Relaxed structures: Zn4ZrSb2As2

Biaxial strain was applied to Zn4ZrSb2As2 in the (001) plane. Positive strain is tensile. Indices refer to the conventional cell of the ordered crystal (P4/mmm). The atoms and the rest of the lattice relaxed, so that the only stress is the imposed one.

Zn4ZrSb2As2 (P4/mmm), -3% biaxial strain in the (001) plane, relaxed in PBEsol (VASP):
{"group": "P4/mmm", "cell": {"a": 3.817, "c": 12.926}, "sites": [["As", "1a", 0, 0, 0], ["As", "1b", 0, 0, 0.5], ["Sb", "2h", 0.5, 0.5, 0.2758], ["Zn", "4i", 0, 0.5, 0.1359], ["Zr", "1d", 0.5, 0.5, 0.5]]}

Zn4ZrSb2As2 (P4/mmm), -1.5% biaxial strain in the (001) plane, relaxed in PBEsol (VASP):
{"group": "P4/mmm", "cell": {"a": 3.876, "c": 12.79}, "sites": [["As", "1a", 0, 0, 0], ["As", "1b", 0, 0, 0.5], ["Sb", "2h", 0.5, 0.5, 0.2743], ["Zn", "4i", 0, 0.5, 0.1357], ["Zr", "1d", 0.5, 0.5, 0.5]]}

Zn4ZrSb2As2 (P4/mmm), +1.5% biaxial strain in the (001) plane, relaxed in PBEsol (VASP):
{"group": "P4/mmm", "cell": {"a": 3.994, "c": 12.58}, "sites": [["As", "1a", 0, 0, 0], ["As", "1b", 0, 0, 0.5], ["Sb", "2h", 0.5, 0.5, 0.2709], ["Zn", "4i", 0, 0.5, 0.1348], ["Zr", "1d", 0.5, 0.5, 0.5]]}

Zn4ZrSb2As2 (P4/mmm), +3% biaxial strain in the (001) plane, relaxed in PBEsol (VASP):
{"group": "P4/mmm", "cell": {"a": 4.053, "c": 12.468}, "sites": [["As", "1a", 0, 0, 0], ["As", "1b", 0, 0, 0.5], ["Sb", "2h", 0.5, 0.5, 0.2688], ["Zn", "4i", 0, 0.5, 0.1341], ["Zr", "1d", 0.5, 0.5, 0.5]]}

Zn4ZrSb2As2 (P4/mmm), +3% biaxial strain in the (001) plane, other dimensions held, relaxed in PBEsol (VASP):
{"group": "P4/mmm", "cell": {"a": 4.053, "c": 12.68}, "sites": [["As", "1a", 0, 0, 0], ["As", "1b", 0, 0, 0.5], ["Sb", "2h", 0.5, 0.5, 0.2689], ["Zn", "4i", 0, 0.5, 0.1346], ["Zr", "1d", 0.5, 0.5, 0.5]]}
